Relaxed structures from a DFT study of interstitial H in amorphous In-Ga-Zn oxide (In:Ga:Zn = 3:1:1)

They can include metastable forms and reference structures, such as a clean host or a free molecule. Learned potentials proposed many of the starting structures, and made any amorphous part.

A periodic cell (Ga14HIn42O98Zn14, charge +1), relaxed in HSE06:
169
Lattice="13.0672 0 0 0 13.0672 0 0 0 13.0672" pbc="T T T"
O 4.305 11.263 0.034
O 3.606 5.409 0.13
Ga 5.339 2.033 0.152
Ga 0.023 8.652 0.3
O 6.555 3.444 0.358
Ga 12.53 3.787 0.438
O 0.19 10.424 0.44
O 6.538 9.438 0.522
O 1.164 3.042 0.824
O 6.631 6.539 0.882
O 11.844 2.001 0.951
In 2.484 7.143 1.033
O 9.219 1.208 1.239
In 7.97 8.126 1.306
In 4.582 9.601 1.266
O 2.545 0.285 1.432
Zn 4.322 12.532 1.44
O 5.68 0.864 1.48
O 9.148 4.162 1.487
In 9.804 11.127 1.535
In 2.838 3.999 1.58
In 0.366 12.232 1.662
In 7.274 4.867 1.766
O 11.876 4.903 1.802
O 0.518 7.869 1.846
O 11.289 12.402 2.1
In 7.542 0.664 2.246
Ga 10.844 1.133 2.209
O 9.611 9.194 2.194
O 2.08 5.692 2.466
O 3.159 8.573 2.52
O 7.992 11.693 2.461
Ga 10.143 5.164 2.702
O 8.682 6.6 2.773
O 4.982 11.098 2.783
O 3.641 2.873 3.089
In 0.102 6.148 3.051
O 6.85 8.701 3.132
Zn 1.179 9.242 3.092
Ga 6.751 10.515 3.177
O 0.434 0.695 3.262
O 0.938 11.059 3.263
In 2.467 1.184 3.366
O 6.479 4.712 3.586
O 11.171 6.473 3.838
O 10.917 1.859 3.875
In 9.795 8.105 3.993
O 7.655 1.431 4.103
O 9.536 4.391 4.343
In 6.856 6.785 4.277
O 0.954 7.747 4.431
In 12.851 2.394 4.473
O 0.153 4.508 4.513
In 3.071 7.814 4.619
O 3.646 0.201 4.73
Zn 0.318 12.187 4.654
Zn 4.379 3.133 4.812
In 7.635 3.536 4.92
O 4.882 6.956 4.864
In 4.362 11.374 4.904
O 6.534 11.087 4.964
O 11.188 9.222 5.067
Zn 7.322 12.938 5.182
O 1.632 2.007 5.287
O 3.238 9.733 5.365
In 11.177 5.062 5.489
O 8.195 7.944 5.537
O 11.774 12.701 5.584
In 10.257 1.242 5.813
O 9.138 12.543 5.849
O 5.893 2.762 5.9
Zn 12.723 8.193 5.884
In 10.546 10.965 5.923
O 3.39 4.21 6.093
In 1.395 5.058 6.145
O 6.917 5.47 6.074
O 11.564 3.082 6.227
Zn 7.234 9.573 6.235
O 1.154 11.976 6.464
In 2.499 0.619 6.629
O 8.489 2.449 6.644
In 4.765 5.864 6.627
O 12.629 6.241 6.559
O 2.636 6.729 6.556
O 6.711 0.06 7.06
O 3.733 11.914 7.07
O 8.836 10.249 7.176
In 2.362 10.335 7.154
Ga 6.679 1.902 7.294
O 9.967 5.478 7.269
In 8.018 6.478 7.444
O 0.726 9.054 7.385
Zn 9.69 3.599 7.623
O 5.926 10.038 7.581
Zn 8.406 12.125 7.673
In 12.542 12.696 7.666
O 11.323 11.052 7.833
O 11.025 1.133 7.888
Zn 12.507 2.629 7.911
Zn 5.447 11.888 7.927
O 3.645 1.833 7.967
Ga 3.268 3.641 7.973
O 0.819 1.211 8.076
O 1.457 4.079 8.056
O 5.608 7.236 8.144
Zn 1.79 7.462 8.152
O 11.17 8.304 8.192
O 4.645 4.765 8.417
In 11.675 6.27 8.444
Ga 9.588 9.207 8.501
O 3.158 8.867 8.686
Ga 5.053 8.907 8.687
O 8.503 7.801 8.926
In 12.523 9.773 8.887
O 6.374 2.09 9.104
O 12.005 4.075 9.229
O 7.347 5.34 9.211
O 9.474 3.123 9.443
O 0.513 6.67 9.433
O 8.601 12.797 9.417
Zn 9.918 1.197 9.483
Ga 5.526 5.982 9.603
O 0.331 11.822 9.565
O 5.189 12.547 9.719
Zn 1.207 0.539 9.853
In 4.271 1.495 9.903
O 9.752 10.108 10.1
In 0.854 3.92 10.167
O 2.961 3.426 10.316
In 7.446 3.511 10.255
O 10.742 6.15 10.4
O 5.094 9.63 10.452
Ga 10.534 4.251 10.556
In 6.984 0.259 10.678
O 3.908 6.445 10.662
In 8.487 6.609 10.734
O 6.493 7.324 10.914
O 12.48 9.379 10.892
O 10.633 0.136 10.966
O 2.795 0.336 10.985
In 3.035 8.39 10.981
O 2.351 10.322 11.05
Ga 9.432 11.745 10.976
O 0.523 1.984 11.055
In 4.01 11.529 11.115
O 5.649 4.566 11.295
In 12.752 6.721 11.346
O 8.072 1.891 11.496
O 8.786 4.665 11.543
O 7.624 11.491 11.51
O 5.398 1.222 11.627
Ga 3.805 4.387 11.614
In 6.914 9.498 11.561
In 0.521 11.11 11.553
In 10.52 9.12 11.795
O 11.057 3.239 12.03
O 0.205 4.824 11.984
In 11.91 1.19 12.093
O 8.667 8.223 12.194
O 1.356 7.728 12.311
In 5.292 6.633 12.448
H 6.321 3.978 12.604
O 10.172 10.982 12.612
In 1.98 1.419 12.726
O 0.393 12.933 12.713
O 11.619 7.708 12.819
In 9.145 2.889 12.94
O 3.959 8.173 12.936
O 3.69 2.814 12.976

A periodic cell (Ga14HIn42O98Zn14, charge +1), relaxed in r2SCAN:
169
Lattice="13.0672 0 0 0 13.0672 0 0 0 13.0672" pbc="T T T"
O 4.167 11.14 0.031
O 3.596 5.361 0.12
Ga 5.408 2 0.189
Ga 0.047 8.632 0.33
Ga 12.485 3.798 0.447
O 0.34 10.387 0.415
O 6.582 9.482 0.486
O 9.051 0.769 0.803
O 6.94 2.836 0.804
O 1.103 2.978 0.844
O 6.64 6.496 0.88
O 11.625 2.027 0.973
In 2.503 7.124 1.041
In 7.984 8.133 1.286
In 4.652 9.514 1.307
O 2.437 0.2 1.443
Zn 4.208 12.404 1.433
O 5.501 0.705 1.466
O 9.186 4.167 1.522
In 9.707 11.306 1.513
In 2.791 3.974 1.59
In 7.21 4.721 1.638
In 0.495 12.101 1.618
O 11.885 4.924 1.822
O 0.532 7.9 1.899
O 11.409 12.299 2.135
In 7.41 0.874 2.159
O 9.546 9.336 2.201
Ga 11.554 1.02 2.489
O 2.078 5.68 2.482
O 3.168 8.543 2.547
O 7.925 11.844 2.5
Ga 10.132 5.205 2.721
O 8.726 6.679 2.767
O 4.944 11.064 2.79
O 3.607 2.832 3.083
In 0.102 6.169 3.078
O 6.746 8.734 3.058
Ga 6.757 10.566 3.146
O 0.291 0.789 3.172
Zn 1.234 9.245 3.15
In 2.419 1.148 3.348
O 1.065 11.088 3.332
O 6.484 4.759 3.519
O 10.955 1.939 3.932
O 11.181 6.512 3.86
In 9.822 8.179 3.96
O 7.69 1.508 4.052
In 6.875 6.8 4.191
O 9.525 4.437 4.368
O 0.963 7.75 4.48
O 0.175 4.569 4.562
In 3.093 7.806 4.648
O 3.634 0.2 4.718
In 12.866 2.496 4.662
Zn 0.294 12.112 4.7
Zn 4.303 3.071 4.818
In 7.6 3.588 4.884
O 4.91 6.951 4.85
O 6.549 11.116 4.949
In 4.367 11.368 4.898
O 11.235 9.272 5.049
Zn 7.336 12.975 5.088
O 1.655 1.934 5.252
O 3.223 9.738 5.372
In 11.137 5.122 5.532
O 8.172 7.991 5.498
O 11.791 12.753 5.569
O 9.134 12.606 5.813
In 10.226 1.335 5.854
O 5.848 2.786 5.873
Zn 12.716 8.225 5.913
In 10.535 11.012 5.891
O 6.945 5.468 6.044
O 3.351 4.204 6.077
In 1.385 5.147 6.201
Zn 7.229 9.604 6.183
O 11.574 3.147 6.287
O 1.139 11.962 6.501
In 2.502 0.591 6.648
O 8.44 2.498 6.644
In 4.8 5.82 6.587
O 12.613 6.288 6.593
O 2.686 6.758 6.605
O 6.688 0.083 6.992
O 8.83 10.283 7.134
O 3.747 11.919 7.079
In 2.382 10.324 7.191
Ga 6.631 1.921 7.271
O 9.917 5.575 7.29
In 7.934 6.598 7.432
O 0.737 9.038 7.409
O 5.942 10.046 7.554
Zn 8.382 12.16 7.612
Zn 9.396 3.791 7.668
In 12.513 12.724 7.686
O 11.301 11.061 7.82
O 10.981 1.144 7.909
O 3.651 1.836 7.944
Zn 5.474 11.893 7.906
Zn 12.386 2.645 8.011
Ga 3.265 3.645 7.956
O 0.784 1.267 8.077
O 1.479 4.133 8.1
O 5.669 7.222 8.106
Zn 1.817 7.466 8.205
O 11.157 8.328 8.175
O 4.676 4.732 8.392
In 11.656 6.297 8.475
Ga 9.585 9.257 8.48
O 3.204 8.861 8.652
Ga 5.091 8.894 8.664
O 8.473 7.879 8.941
In 12.52 9.787 8.884
O 6.377 2.088 9.093
O 7.369 5.333 9.204
O 11.998 4.119 9.277
O 9.443 3.185 9.443
O 8.605 12.792 9.359
Zn 9.845 1.266 9.503
O 0.519 6.676 9.455
O 0.325 11.848 9.546
Ga 5.52 5.96 9.59
O 5.174 12.554 9.699
Zn 1.195 0.574 9.844
In 4.257 1.5 9.896
O 9.757 10.12 10.103
In 0.869 3.954 10.19
O 2.971 3.373 10.348
In 7.382 3.518 10.35
O 10.719 6.18 10.435
O 5.127 9.646 10.424
In 6.979 0.274 10.599
Ga 10.51 4.271 10.578
O 3.92 6.493 10.601
In 8.493 6.617 10.724
O 10.658 0.147 10.897
O 6.507 7.334 10.902
O 12.479 9.373 10.901
O 2.334 10.304 10.924
Ga 9.451 11.768 10.93
O 2.786 0.316 10.992
In 3.057 8.383 10.986
O 0.508 1.994 11.065
In 4.014 11.493 11.098
O 5.632 4.571 11.265
O 8.21 1.827 11.413
In 12.747 6.736 11.371
In 6.952 9.507 11.522
In 0.533 11.115 11.52
O 7.649 11.545 11.526
O 5.461 1.333 11.586
O 8.766 4.665 11.597
Ga 3.85 4.245 11.685
In 10.529 9.157 11.834
O 11.065 3.263 12.04
O 0.223 4.84 12.031
In 11.869 1.19 12.115
O 8.687 8.232 12.197
O 1.369 7.717 12.332
In 5.307 6.567 12.414
O 10.207 11.056 12.605
In 1.96 1.399 12.71
O 0.352 12.926 12.703
O 11.617 7.723 12.869
O 3.995 8.126 12.946
H 8.668 0.44 13.039
O 3.725 2.766 13.035
In 9.134 2.891 12.978

A periodic cell (Ga14HIn42O98Zn14, charge +1), relaxed in HSE06:
169
Lattice="13.0672 0 0 0 13.0672 0 0 0 13.0672" pbc="T T T"
O 4.179 11.146 0.027
O 3.596 5.351 0.111
Ga 5.434 2.003 0.175
Ga 0.056 8.626 0.305
O 0.335 10.382 0.405
Ga 12.489 3.789 0.45
O 6.57 9.467 0.505
O 9.059 0.859 0.814
O 6.926 2.877 0.801
O 1.128 2.989 0.816
O 6.637 6.486 0.864
O 11.693 2.018 0.982
In 2.497 7.115 1.034
In 7.97 8.118 1.297
In 4.634 9.521 1.296
O 2.44 0.204 1.449
O 5.546 0.689 1.424
Zn 4.221 12.414 1.429
O 9.18 4.205 1.494
In 9.733 11.258 1.546
In 2.797 3.971 1.583
In 0.497 12.09 1.61
In 7.209 4.738 1.658
O 11.892 4.915 1.826
O 0.527 7.883 1.874
O 11.407 12.306 2.115
In 7.43 0.854 2.153
O 9.543 9.308 2.216
O 2.057 5.668 2.447
Ga 11.576 1.018 2.492
O 3.165 8.533 2.537
O 7.939 11.826 2.481
Ga 10.13 5.208 2.713
O 8.72 6.676 2.776
O 4.949 11.053 2.78
O 3.583 2.844 3.094
In 0.102 6.163 3.07
O 6.764 8.728 3.073
Zn 1.233 9.23 3.12
Ga 6.759 10.557 3.136
O 0.301 0.769 3.181
In 2.41 1.159 3.348
O 1.023 11.068 3.314
O 6.509 4.766 3.538
O 11.183 6.511 3.852
O 7.685 1.496 4.033
O 10.988 1.912 3.955
In 9.807 8.165 3.971
In 6.869 6.804 4.218
O 9.542 4.429 4.358
O 0.973 7.741 4.461
O 0.175 4.574 4.585
In 3.095 7.819 4.644
O 3.597 0.175 4.697
In 12.862 2.512 4.685
Zn 0.3 12.123 4.692
Zn 4.324 3.118 4.812
In 7.621 3.582 4.883
O 4.895 6.945 4.851
O 6.539 11.115 4.935
In 4.369 11.37 4.881
O 11.209 9.261 5.06
Zn 7.351 12.969 5.093
O 1.634 1.922 5.254
O 3.231 9.745 5.359
In 11.141 5.135 5.522
O 8.174 7.985 5.498
O 11.785 12.718 5.584
O 9.144 12.577 5.818
In 10.242 1.286 5.854
O 5.873 2.779 5.857
Zn 12.725 8.226 5.895
In 10.54 10.986 5.929
O 3.347 4.225 6.076
O 6.93 5.48 6.055
In 1.38 5.166 6.222
Zn 7.231 9.604 6.197
O 11.545 3.158 6.306
O 1.148 11.975 6.494
In 2.504 0.592 6.637
O 8.469 2.482 6.617
In 4.787 5.854 6.605
O 12.604 6.293 6.596
O 2.67 6.772 6.601
O 6.702 0.084 6.995
O 3.748 11.927 7.054
In 2.383 10.338 7.165
O 8.835 10.273 7.157
Ga 6.662 1.923 7.256
O 9.932 5.55 7.285
O 0.728 9.073 7.393
In 7.953 6.54 7.45
Zn 9.55 3.704 7.63
O 5.949 10.057 7.574
Zn 8.383 12.152 7.625
In 12.528 12.714 7.686
O 11.314 11.067 7.841
O 10.989 1.132 7.908
O 3.624 1.842 7.95
Ga 3.262 3.652 7.94
Zn 5.462 11.906 7.904
Zn 12.403 2.633 8.012
O 0.785 1.255 8.079
O 1.484 4.144 8.111
O 5.645 7.239 8.118
Zn 1.814 7.509 8.202
O 11.147 8.337 8.196
O 4.647 4.758 8.39
In 11.646 6.311 8.474
Ga 9.569 9.24 8.504
O 3.196 8.913 8.636
Ga 5.08 8.911 8.674
O 8.488 7.834 8.933
In 12.518 9.778 8.885
O 6.376 2.102 9.066
O 7.337 5.349 9.217
O 12.017 4.103 9.286
O 9.457 3.179 9.432
O 0.48 6.749 9.441
O 8.595 12.792 9.374
Zn 9.851 1.249 9.515
O 0.338 11.849 9.548
Ga 5.499 5.977 9.591
O 5.165 12.565 9.706
Zn 1.194 0.564 9.854
In 4.253 1.502 9.886
O 9.715 10.11 10.122
In 0.869 3.909 10.204
In 7.382 3.528 10.308
O 2.961 3.367 10.375
O 10.723 6.161 10.425
O 5.122 9.656 10.437
In 6.972 0.286 10.601
Ga 10.517 4.259 10.575
O 3.931 6.556 10.593
In 8.483 6.621 10.736
O 6.516 7.357 10.927
O 12.454 9.429 10.899
Ga 9.42 11.759 10.949
O 10.62 0.147 10.95
O 2.794 0.329 11.001
In 3.071 8.408 11.008
O 2.343 10.313 10.955
O 0.493 1.972 11.077
In 4.016 11.503 11.102
O 5.616 4.587 11.249
O 8.176 1.855 11.399
In 12.75 6.712 11.36
In 6.939 9.506 11.549
In 0.536 11.118 11.517
O 7.614 11.545 11.514
O 5.462 1.366 11.561
O 8.759 4.67 11.563
Ga 3.865 4.201 11.711
In 10.52 9.161 11.836
O 0.205 4.823 12.011
In 11.86 1.183 12.134
O 11.04 3.25 12.056
O 8.69 8.228 12.213
O 1.372 7.708 12.319
In 5.3 6.563 12.404
O 10.154 11.034 12.629
In 1.958 1.389 12.717
O 0.354 12.918 12.705
O 11.632 7.728 12.826
In 9.082 2.936 12.951
O 3.991 8.114 12.961
H 8.733 0.472 13.057
O 3.741 2.751 13.053

A periodic cell (Ga14HIn42O98Zn14, charge +1), relaxed in r2SCAN:
169
Lattice="13.0672 0 0 0 13.0672 0 0 0 13.0672" pbc="T T T"
O 3.78 2.754 0.016
O 4.267 11.126 0.033
O 3.595 5.362 0.092
Ga 5.459 1.994 0.174
Ga 0.047 8.659 0.304
O 6.682 9.528 0.307
O 0.233 10.427 0.449
Ga 12.56 3.773 0.471
O 6.955 2.867 0.804
O 1.221 3.049 0.834
O 6.582 6.532 0.882
O 11.925 1.986 0.992
In 2.521 7.144 1.029
O 9.313 1.113 1.225
In 7.973 8.139 1.25
O 5.663 0.564 1.265
In 4.769 9.486 1.296
O 2.475 0.216 1.444
O 9.218 4.292 1.431
Zn 4.209 12.406 1.429
In 2.882 4.002 1.637
In 7.234 4.767 1.609
In 9.756 11.242 1.604
In 0.401 12.214 1.683
O 11.923 4.912 1.812
O 0.554 7.87 1.845
In 7.476 0.904 2.151
Ga 10.898 1.125 2.245
O 9.548 9.288 2.222
O 11.347 12.385 2.155
O 7.923 11.836 2.43
O 2.144 5.71 2.51
O 3.189 8.569 2.519
Ga 10.148 5.22 2.703
O 8.675 6.706 2.781
O 4.93 11.098 2.788
O 6.615 8.789 2.912
O 3.702 2.793 3.072
In 0.128 6.152 3.059
Zn 1.231 9.251 3.077
Ga 6.738 10.615 3.141
O 0.42 0.68 3.319
O 0.97 11.056 3.314
In 2.461 1.148 3.374
O 6.484 4.758 3.483
O 11.18 6.497 3.837
O 10.909 1.878 3.893
In 9.817 8.149 3.988
O 7.614 1.501 4.079
In 6.846 6.809 4.141
O 9.53 4.421 4.329
O 0.953 7.75 4.427
In 12.865 2.404 4.503
O 0.157 4.53 4.518
In 3.08 7.822 4.608
Zn 0.269 12.162 4.683
O 3.682 0.236 4.76
Zn 4.303 3.026 4.839
O 4.907 6.987 4.833
In 7.593 3.591 4.859
O 6.553 11.128 4.941
In 4.356 11.38 4.905
O 11.19 9.237 5.123
Zn 7.324 12.982 5.119
O 1.686 2.054 5.288
O 8.119 8.03 5.446
O 3.222 9.746 5.375
In 11.158 5.045 5.507
O 11.754 12.702 5.641
In 10.241 1.313 5.857
O 5.853 2.819 5.893
Zn 12.734 8.195 5.852
O 9.113 12.592 5.858
O 6.946 5.487 6
In 10.52 10.985 5.984
O 3.374 4.215 6.06
O 11.625 3.059 6.212
In 1.382 5.081 6.158
Zn 7.207 9.622 6.183
O 1.113 11.984 6.494
In 2.458 0.627 6.643
O 8.45 2.508 6.625
In 4.797 5.829 6.552
O 12.606 6.263 6.573
O 2.657 6.741 6.553
O 6.692 0.079 7.034
O 3.708 11.951 7.106
Ga 6.657 1.93 7.249
O 8.79 10.273 7.189
In 2.35 10.354 7.173
O 9.919 5.572 7.253
In 7.924 6.61 7.392
O 0.709 9.042 7.353
O 5.881 10.065 7.502
Zn 9.296 3.836 7.696
Zn 8.369 12.163 7.658
In 12.498 12.698 7.731
O 10.956 1.114 7.941
O 3.648 1.85 7.936
Ga 3.288 3.662 7.933
Zn 5.436 11.907 7.916
Zn 12.351 2.616 7.978
O 11.226 11.047 7.963
O 0.771 1.264 8.109
O 1.52 4.182 8.115
O 5.669 7.227 8.07
Zn 1.804 7.458 8.144
O 11.102 8.337 8.338
O 4.699 4.738 8.367
In 11.647 6.292 8.458
O 3.168 8.879 8.633
Ga 5.05 8.891 8.606
Ga 9.534 9.276 8.56
O 8.442 7.847 8.936
In 12.563 9.748 8.886
O 6.419 2.091 9.061
O 7.395 5.286 9.145
O 12.024 4.087 9.262
O 9.455 3.158 9.431
O 0.46 6.828 9.438
Zn 9.848 1.24 9.546
O 0.415 11.808 9.518
O 8.582 12.714 9.459
Ga 5.531 5.956 9.559
O 5.186 12.57 9.729
Zn 1.228 0.54 9.856
In 4.202 1.495 9.885
In 0.884 3.877 10.174
O 9.291 10.061 10.254
O 2.982 3.353 10.371
In 7.368 3.508 10.363
O 10.73 6.106 10.424
O 5.204 9.642 10.353
In 6.952 0.406 10.54
O 3.936 6.542 10.549
Ga 10.536 4.201 10.579
In 8.538 6.521 10.682
O 10.726 0.076 10.891
O 6.541 7.245 10.861
O 12.344 9.539 10.917
O 2.816 0.295 11.032
In 3.025 8.365 10.964
O 2.347 10.294 10.974
Ga 9.436 11.802 11.003
O 0.538 1.958 11.073
In 4.057 11.447 11.112
O 5.626 4.595 11.237
In 7.06 9.317 11.334
O 8.27 1.802 11.388
In 12.743 6.681 11.374
O 5.509 1.573 11.488
O 8.757 4.612 11.589
In 0.547 11.142 11.551
Ga 3.882 4.168 11.723
O 7.494 11.648 11.65
In 10.48 9.142 11.853
O 0.22 4.791 11.997
In 11.892 1.186 12.115
O 11.052 3.201 12.059
O 8.726 8.077 12.202
O 1.357 7.73 12.297
In 5.285 6.559 12.376
O 10.031 11.019 12.645
H 7.311 11.6 12.604
O 0.377 12.928 12.716
In 1.982 1.401 12.75
O 11.633 7.723 12.833
O 4.012 8.14 12.927
In 9.106 2.848 12.999

A periodic cell (Ga14HIn42O98Zn14, charge +1), relaxed in HSE06:
169
Lattice="13.0672 0 0 0 13.0672 0 0 0 13.0672" pbc="T T T"
O 3.789 2.744 0.025
O 4.275 11.125 0.027
O 3.591 5.351 0.089
Ga 5.479 2.001 0.162
Ga 0.048 8.655 0.294
O 6.667 9.523 0.347
O 0.226 10.423 0.436
Ga 12.555 3.778 0.462
O 6.944 2.897 0.81
O 1.222 3.053 0.792
O 6.592 6.519 0.867
O 11.931 1.99 0.988
In 2.511 7.138 1.029
O 9.305 1.171 1.242
O 5.688 0.573 1.252
In 7.958 8.13 1.27
In 4.747 9.492 1.3
O 2.483 0.224 1.445
O 9.21 4.331 1.408
Zn 4.227 12.416 1.416
In 2.867 3.992 1.621
In 7.232 4.776 1.633
In 9.759 11.218 1.609
In 0.388 12.213 1.674
O 11.926 4.907 1.815
O 0.545 7.862 1.834
O 11.329 12.395 2.119
In 7.485 0.894 2.151
Ga 10.898 1.135 2.236
O 9.536 9.28 2.234
O 7.932 11.827 2.427
O 2.113 5.693 2.471
O 3.183 8.556 2.519
Ga 10.144 5.225 2.698
O 8.669 6.71 2.794
O 4.935 11.09 2.78
O 6.622 8.781 2.933
O 3.66 2.815 3.086
In 0.124 6.149 3.054
Zn 1.23 9.243 3.064
Ga 6.741 10.607 3.136
O 0.425 0.687 3.304
O 0.93 11.046 3.29
In 2.457 1.15 3.373
O 6.51 4.765 3.507
O 11.178 6.497 3.831
O 10.934 1.855 3.9
In 9.806 8.144 3.993
O 7.6 1.493 4.068
In 6.846 6.811 4.176
O 9.542 4.416 4.321
O 0.965 7.743 4.418
In 12.867 2.409 4.509
O 0.161 4.53 4.535
In 3.084 7.83 4.613
O 3.655 0.21 4.742
Zn 0.283 12.171 4.672
Zn 4.324 3.072 4.833
O 4.894 6.972 4.838
In 7.612 3.583 4.863
O 6.542 11.125 4.933
In 4.36 11.378 4.889
O 11.177 9.233 5.119
Zn 7.341 12.974 5.125
O 1.665 2.025 5.291
O 8.126 8.027 5.443
O 3.228 9.751 5.362
In 11.166 5.056 5.493
O 11.76 12.681 5.638
In 10.264 1.272 5.845
Zn 12.74 8.198 5.847
O 5.875 2.812 5.889
O 9.13 12.57 5.856
O 6.932 5.495 6.018
In 10.531 10.969 5.995
O 3.369 4.229 6.064
O 11.597 3.07 6.22
In 1.377 5.097 6.175
Zn 7.214 9.618 6.197
O 1.13 11.988 6.484
In 2.471 0.621 6.635
O 8.478 2.485 6.6
In 4.783 5.855 6.576
O 12.598 6.263 6.572
O 2.643 6.75 6.556
O 6.712 0.079 7.041
O 3.716 11.947 7.084
Ga 6.687 1.93 7.244
O 8.805 10.266 7.201
In 2.356 10.357 7.153
O 9.935 5.535 7.253
In 7.941 6.535 7.427
O 0.706 9.069 7.355
O 5.9 10.068 7.531
Zn 9.475 3.728 7.654
Zn 8.381 12.153 7.664
In 12.521 12.693 7.714
O 10.978 1.109 7.927
O 3.632 1.851 7.948
Ga 3.279 3.661 7.923
O 11.256 11.061 7.947
Zn 5.432 11.916 7.914
Zn 12.395 2.612 7.961
O 0.784 1.243 8.103
O 1.509 4.166 8.112
O 5.647 7.236 8.091
Zn 1.804 7.493 8.152
O 11.102 8.342 8.327
O 4.661 4.762 8.373
In 11.64 6.301 8.455
O 3.166 8.917 8.625
Ga 5.045 8.902 8.621
Ga 9.522 9.249 8.566
O 8.46 7.805 8.931
In 12.549 9.752 8.884
O 6.432 2.099 9.052
O 7.356 5.306 9.176
O 12.03 4.073 9.262
O 9.465 3.144 9.432
O 0.441 6.843 9.429
Zn 9.874 1.225 9.538
O 0.406 11.81 9.53
O 8.581 12.725 9.467
Ga 5.51 5.968 9.571
O 5.181 12.577 9.735
Zn 1.214 0.532 9.866
In 4.192 1.495 9.887
In 0.876 3.862 10.183
O 9.331 10.066 10.241
In 7.378 3.523 10.338
O 2.966 3.351 10.388
O 10.731 6.103 10.41
O 5.194 9.649 10.374
In 6.951 0.426 10.53
Ga 10.538 4.202 10.577
O 3.941 6.587 10.558
In 8.529 6.533 10.703
O 10.694 0.094 10.934
O 6.54 7.256 10.893
O 12.338 9.556 10.907
O 2.815 0.303 11.034
In 3.044 8.389 10.998
O 2.358 10.304 10.998
Ga 9.427 11.797 11.005
O 0.527 1.951 11.076
In 4.056 11.464 11.118
O 5.609 4.597 11.233
O 8.219 1.839 11.406
In 12.746 6.683 11.359
In 7.014 9.307 11.391
O 5.489 1.555 11.483
In 0.547 11.134 11.549
O 8.765 4.623 11.563
O 7.486 11.646 11.636
Ga 3.884 4.143 11.737
In 10.477 9.152 11.846
O 0.199 4.796 11.977
In 11.894 1.19 12.124
O 11.039 3.2 12.062
O 8.718 8.102 12.206
O 1.36 7.729 12.296
In 5.276 6.54 12.383
H 7.319 11.619 12.588
O 10.002 11.006 12.652
O 0.377 12.922 12.715
In 1.98 1.389 12.752
O 11.639 7.734 12.796
In 9.088 2.876 12.993
O 4.014 8.124 12.951
